Relaxed surfaces of Sr4N2O (P2/m)

Miller indices refer to the conventional cell with roughly a = 6.5 Å, b = 3.8 Å, c = 6.5 Å, beta = 109.5°. A slab's termination, or an adsorbate's site, needn't be the most stable one. Unless it was free, the lattice is the bulk crystal's, which may come from another functional.

A (10-1) slab (8 N, 4 O and 16 Sr atoms, net moment 3.9 μB), relaxed in r2SCAN with the first 8 atoms held:
28
Lattice="7.5628 0 0 0 7.6506 0 0 0 25.9301" pbc="T T F"
Sr 0 0.149 12.965
Sr 3.781 0.149 12.965
N 1.891 2.044 13.08
N 5.672 2.044 13.08
O 1.891 5.87 13.08
O 5.672 5.87 13.08
Sr 0 3.94 13.195
Sr 3.781 3.94 13.195
Sr 0 3.12 7.391
Sr 3.781 0.5 7.725
O 1.618 1.471 7.801
O 5.945 1.471 7.801
Sr 0 7.447 7.901
N 0.633 3.963 9.795
N 6.93 3.963 9.795
N 3.781 7.65 10.202
Sr 1.825 1.723 10.388
Sr 5.738 1.723 10.388
N 0 7.54 10.406
Sr 1.897 5.988 10.636
Sr 5.665 5.988 10.636
Sr 1.815 2.274 15.603
Sr 5.748 2.274 15.603
N 0 4.05 15.634
Sr 1.821 5.705 15.612
Sr 5.742 5.705 15.612
N 3.781 4.052 15.98
Sr 3.781 3.982 18.298

A (10-1) slab (8 N, 4 O and 16 Sr atoms, net moment 0.9 μB), relaxed in r2SCAN:
28
Lattice="3.7814 0 0 0 15.3013 0 0 0 26.0338" pbc="T T F"
Sr 1.891 9.1 7.823
N 0 7.436 7.981
Sr 1.891 5.835 8.129
Sr 0 0.156 9.988
N 1.891 9.679 10.23
O 1.891 13.609 10.243
Sr 0 11.788 10.269
O 1.891 5.744 10.516
Sr 0 7.762 10.466
Sr 0 3.659 10.713
N 1.891 1.802 10.76
Sr 1.891 13.656 12.735
N 0 11.915 12.807
Sr 1.891 10.266 12.91
Sr 1.891 5.563 13.123
N 0 3.914 13.227
Sr 1.891 2.172 13.299
Sr 0 12.17 15.321
N 1.891 14.026 15.273
O 1.891 10.085 15.518
Sr 0 8.066 15.568
O 1.891 2.219 15.791
Sr 0 4.04 15.765
N 1.891 6.15 15.804
Sr 0 0.371 16.046
Sr 1.891 9.993 17.905
N 0 8.392 18.053
Sr 1.891 6.729 18.211

A (111) slab (8 N, 4 O and 16 Sr atoms), relaxed in r2SCAN:
28
Lattice="7.3963 0 0 0.1544 7.6626 0 0 0 23.7905" pbc="T T F"
Sr 7.427 7.302 7.287
Sr 3.727 4.281 7.884
O 1.815 5.756 7.982
N 5.607 5.786 7.981
Sr 3.987 0.166 8.079
Sr 7.307 3.938 8.116
N 6.13 1.646 8.188
Sr 5.477 5.793 10.429
N 3.604 0.215 10.537
N 3.665 4.005 10.471
Sr 5.422 2.171 10.611
O 7.359 4.058 10.586
Sr 1.963 5.884 10.555
Sr 1.884 2.228 10.698
Sr 3.552 3.961 13.092
Sr 3.472 0.305 13.236
O 5.472 2.132 13.205
Sr 7.409 4.019 13.18
N 1.77 2.184 13.32
N 1.831 5.974 13.253
Sr 7.354 0.397 13.362
N 6.702 4.543 15.603
Sr 5.525 2.251 15.674
Sr 1.448 6.023 15.712
O 3.62 0.434 15.809
N 7.224 0.404 15.809
Sr 1.708 1.908 15.906
Sr 5.559 6.55 16.504

A (10-2) slab (16 N, 8 O and 32 Sr atoms, net moment 0.3 μB), relaxed in r2SCAN:
56
Lattice="7.5628 0 0 0 12.8661 0 0 0 27.923" pbc="T T F"
Sr 1.891 1.531 8.638
Sr 5.672 1.565 8.585
Sr 0.219 7.944 8.683
Sr 3.562 7.944 8.683
O 1.891 6.129 9.088
N 3.827 0.132 9.299
N 7.517 0.132 9.299
O 5.672 8.681 9.547
N 1.891 9.135 9.782
Sr 5.672 11.305 9.888
Sr 1.891 11.5 10.009
Sr 0.156 4.537 10.17
Sr 3.626 4.537 10.17
N 5.672 2.974 10.715
N 1.891 2.88 10.896
Sr 3.808 1.144 11.545
Sr 7.536 1.144 11.545
Sr 1.891 7.547 11.729
Sr 5.672 7.572 11.759
N 3.792 5.896 12.318
N 7.553 5.896 12.318
O 5.672 12.252 12.361
O 1.891 12.329 12.464
Sr 5.672 4.414 13.03
Sr 1.891 4.456 13.14
Sr 0.022 10.617 13.248
Sr 3.759 10.617 13.248
N 5.672 8.864 13.902
N 1.891 8.792 14.021
Sr 3.804 7.039 14.675
Sr 7.54 7.039 14.675
Sr 5.672 0.334 14.783
Sr 1.891 0.376 14.893
O 5.672 5.327 15.459
O 1.891 5.404 15.562
N 0.01 11.76 15.605
N 3.771 11.76 15.605
Sr 1.891 10.084 16.164
Sr 5.672 10.109 16.194
Sr 0.027 3.646 16.378
Sr 3.754 3.646 16.378
N 5.672 1.91 17.027
N 1.891 1.816 17.208
Sr 3.937 0.253 17.753
Sr 7.407 0.253 17.753
Sr 5.672 6.157 17.914
Sr 1.891 6.351 18.035
N 5.672 8.521 18.141
O 1.891 8.976 18.376
N 0.046 4.658 18.624
N 3.735 4.658 18.624
O 5.672 11.527 18.835
Sr 4.001 9.713 19.24
Sr 7.343 9.713 19.24
Sr 1.891 3.225 19.338
Sr 5.672 3.259 19.285

A (20-1) slab (16 N, 8 O and 32 Sr atoms), relaxed in r2SCAN:
56
Lattice="7.5628 0 0 0 12.387 0 0 0 28.4074" pbc="T T F"
Sr 0.218 12.144 8.509
Sr 3.563 12.144 8.509
Sr 5.672 5.394 8.74
Sr 1.891 5.326 8.83
N 1.891 1.486 9.011
N 3.809 6.804 9.378
N 7.535 6.804 9.378
N 5.672 0.507 9.545
O 1.891 10.818 9.74
Sr 5.672 8.421 9.981
Sr 1.891 8.454 10.031
Sr 3.784 2.598 10.317
Sr 7.56 2.598 10.317
O 5.672 4.251 10.921
O 1.891 4.294 11.091
Sr 0 6.048 11.75
Sr 3.782 6.048 11.75
Sr 1.891 12.243 11.825
Sr 5.672 12.294 11.95
N 5.672 7.83 12.43
N 0.013 1.474 12.575
N 3.768 1.474 12.575
N 1.891 7.684 12.619
Sr 1.891 2.953 13.297
Sr 5.672 2.981 13.29
Sr 0.001 9.373 13.489
Sr 3.78 9.373 13.489
O 1.891 11.127 14.098
O 5.672 11.112 14.309
Sr 3.783 0.479 14.919
Sr 7.562 0.479 14.919
Sr 1.891 6.871 15.118
Sr 5.672 6.899 15.111
N 5.672 2.167 15.788
N 3.795 8.378 15.833
N 7.549 8.378 15.833
N 1.891 2.022 15.978
Sr 1.891 9.944 16.457
Sr 5.672 9.996 16.582
Sr 0 3.804 16.657
Sr 3.781 3.804 16.657
O 5.672 5.558 17.316
O 1.891 5.601 17.486
Sr 0.002 7.253 18.091
Sr 3.779 7.253 18.091
Sr 1.891 1.431 18.426
Sr 5.672 1.398 18.377
O 5.672 11.421 18.667
N 1.891 9.345 18.863
N 0.028 3.048 19.029
N 3.753 3.048 19.029
N 5.672 8.366 19.397
Sr 5.672 4.526 19.578
Sr 1.891 4.458 19.668
Sr 3.999 10.095 19.899
Sr 7.345 10.095 19.899
